Relaxed structures from a DFT study of these cases:
- W in place of one Si atom in the top plane of the Si-terminated Mo3Si(110) surface
- W in place of one Si atom 3.2 Å below the Si-terminated Mo3Si(110) surface

They can include metastable forms, forms that only their symmetry keeps from distorting, and reference structures, such as a clean host or a free molecule. Many lattices were held, and may come from another functional. Learned potentials proposed many of the starting structures, and made any amorphous part.

A slab (36 Mo, 15 Si and 1 W atoms), relaxed in rev-vdW-DF2 with the first 16 atoms held:
52
Lattice="8.4742 0 0 -2.8247 7.9895 0 0 0 23.9" pbc="T T F"
Si 0 0 5.5
Si 4.237 0 5.5
Si -1.412 3.995 5.5
Si 2.825 3.995 5.5
Mo 6.356 1.498 6.365
Mo 0.706 2.497 6.365
Mo 0.706 5.493 6.365
Mo 3.531 6.491 6.365
Mo 2.119 0 7.23
Mo 3.531 1.997 7.23
Mo 4.943 3.995 7.23
Mo -2.119 5.992 7.23
Mo 7.768 0.499 8.095
Mo -0.706 3.495 8.095
Mo 2.119 4.494 8.095
Mo 2.119 7.49 8.095
Si 1.41 1.997 8.933
Si 5.649 1.997 8.937
Si 0 5.992 8.931
Si 4.237 5.994 8.933
Mo 3.512 0.513 9.827
Mo 3.55 3.482 9.832
Mo 6.336 4.507 9.827
Mo -2.102 7.479 9.841
Mo 6.348 0.005 10.674
Mo 7.761 2.003 10.674
Mo 0.705 3.995 10.659
Mo 2.118 5.993 10.659
Mo 2.111 1.502 11.555
Mo 4.961 2.484 11.554
Mo 4.937 5.498 11.555
Mo -0.699 6.486 11.551
Si 8.46 0.01 12.424
Si -1.41 4.003 12.406
Si 2.821 3.997 12.391
Si 1.406 7.984 12.406
Mo 6.404 1.464 13.347
Mo 0.62 2.545 13.272
Mo 0.802 5.425 13.267
Mo 3.457 6.557 13.272
Mo 2.129 0 14.115
Mo 3.503 2.007 14.09
Mo 4.925 4.018 14.09
Mo -2.115 5.983 14.115
Mo 7.903 0.404 15.131
Mo -0.823 3.534 15.075
Mo 2.232 4.414 15.073
Mo 2.044 7.587 15.075
Si 0.086 5.931 15.648
Si 1.365 2.044 15.668
Si 4.177 6.022 15.668
W 5.825 1.873 15.783

A slab (36 Mo, 15 Si and 1 W atoms), relaxed in rev-vdW-DF2 with the first 16 atoms held:
52
Lattice="8.4742 0 0 -2.8247 7.9895 0 0 0 23.9" pbc="T T F"
Si 0 0 5.5
Si 4.237 0 5.5
Si -1.412 3.995 5.5
Si 2.825 3.995 5.5
Mo 6.356 1.498 6.365
Mo 0.706 2.497 6.365
Mo 0.706 5.493 6.365
Mo 3.531 6.491 6.365
Mo 2.119 0 7.23
Mo 3.531 1.997 7.23
Mo 4.943 3.995 7.23
Mo -2.119 5.992 7.23
Mo 7.768 0.499 8.095
Mo -0.706 3.495 8.095
Mo 2.119 4.494 8.095
Mo 2.119 7.49 8.095
Si 1.411 2 8.933
Si 5.65 1.997 8.929
Si 0.015 5.982 8.938
Si 4.234 5.993 8.933
Mo 3.504 0.501 9.84
Mo 3.558 3.476 9.822
Mo 6.345 4.519 9.84
Mo -2.088 7.468 9.816
Mo 6.34 0.006 10.659
Mo 7.757 2.011 10.659
Mo 0.719 3.983 10.679
Mo 2.133 5.984 10.679
Mo 2.138 1.529 11.571
Mo 4.963 2.482 11.557
Mo 4.921 5.465 11.571
Mo -0.686 6.477 11.566
Si 4.233 0 12.432
Si -1.414 3.998 12.431
Si 2.817 4 12.432
W -2.811 7.98 12.482
Mo 6.411 1.459 13.314
Mo 0.638 2.593 13.301
Mo 0.774 5.445 13.31
Mo 3.418 6.523 13.301
Mo 3.518 2.012 14.132
Mo 4.925 4.003 14.132
Mo -2.098 5.966 14.198
Mo -0.675 7.979 14.198
Mo 7.841 0.448 15.146
Mo -0.796 3.533 15.104
Mo 2.186 4.447 15.145
Mo 2.054 7.563 15.104
Si 1.344 2.05 15.69
Si 5.694 1.966 15.698
Si 0.092 5.927 15.712
Si 4.165 6.039 15.69
